Relaxed crystal structures

PdAuBi2 (P-3m1), relaxed in r2SCAN:
{"group": "P-3m1", "cell": {"a": 4.455, "c": 5.646}, "sites": [["Pd", "1a", 0, 0, 0], ["Au", "1b", 0, 0, 0.5], ["Bi", "2d", "1/3", "2/3", 0.2269]]}

CuAuBi2 (P-3m1), relaxed in r2SCAN:
{"group": "P-3m1", "cell": {"a": 4.512, "c": 5.328}, "sites": [["Cu", "1a", 0, 0, 0], ["Au", "1b", 0, 0, 0.5], ["Bi", "2d", "1/3", "2/3", 0.2286]]}

PdAuPb2 (P-3m1), relaxed in r2SCAN:
{"group": "P-3m1", "cell": {"a": 4.372, "c": 5.754}, "sites": [["Pd", "1a", 0, 0, 0], ["Au", "1b", 0, 0, 0.5], ["Pb", "2d", "1/3", "2/3", 0.2347]]}

Ti2TaAu (Fm-3m), relaxed in r2SCAN:
{"group": "Fm-3m", "cell": {"a": 6.435}, "sites": [["Ta", "4a", 0, 0, 0], ["Au", "4b", 0.5, 0.5, 0.5], ["Ti", "8c", 0.25, 0.25, 0.25]]}

Ti2TaAu (P4/mmm), relaxed in r2SCAN:
{"group": "P4/mmm", "cell": {"a": 3.251, "c": 6.46}, "sites": [["Au", "1a", 0, 0, 0], ["Ta", "1b", 0, 0, 0.5], ["Ti", "2h", 0.5, 0.5, 0.2557]]}

Zr2MoAu (P4/mmm), relaxed in r2SCAN:
{"group": "P4/mmm", "cell": {"a": 3.415, "c": 6.584}, "sites": [["Au", "1a", 0, 0, 0], ["Mo", "1b", 0, 0, 0.5], ["Zr", "2h", 0.5, 0.5, 0.2647]]}

Zr2TcAu (P4/mmm), relaxed in r2SCAN:
{"group": "P4/mmm", "cell": {"a": 3.353, "c": 6.677}, "sites": [["Au", "1a", 0, 0, 0], ["Tc", "1b", 0, 0, 0.5], ["Zr", "2h", 0.5, 0.5, 0.2663]]}

Li2AuGe (F-43m), relaxed in PBEsol:
{"group": "F-43m", "cell": {"a": 6.145}, "sites": [["Ge", "4a", 0, 0, 0], ["Au", "4c", 0.25, 0.25, 0.25], ["Li", "4b", 0.5, 0.5, 0.5], ["Li", "4d", 0.75, 0.75, 0.75]]}

Na2AuPb (F-43m), relaxed in r2SCAN:
{"group": "F-43m", "cell": {"a": 7.125}, "sites": [["Pb", "4a", 0, 0, 0], ["Au", "4c", 0.25, 0.25, 0.25], ["Na", "4b", 0.5, 0.5, 0.5], ["Na", "4d", 0.75, 0.75, 0.75]]}
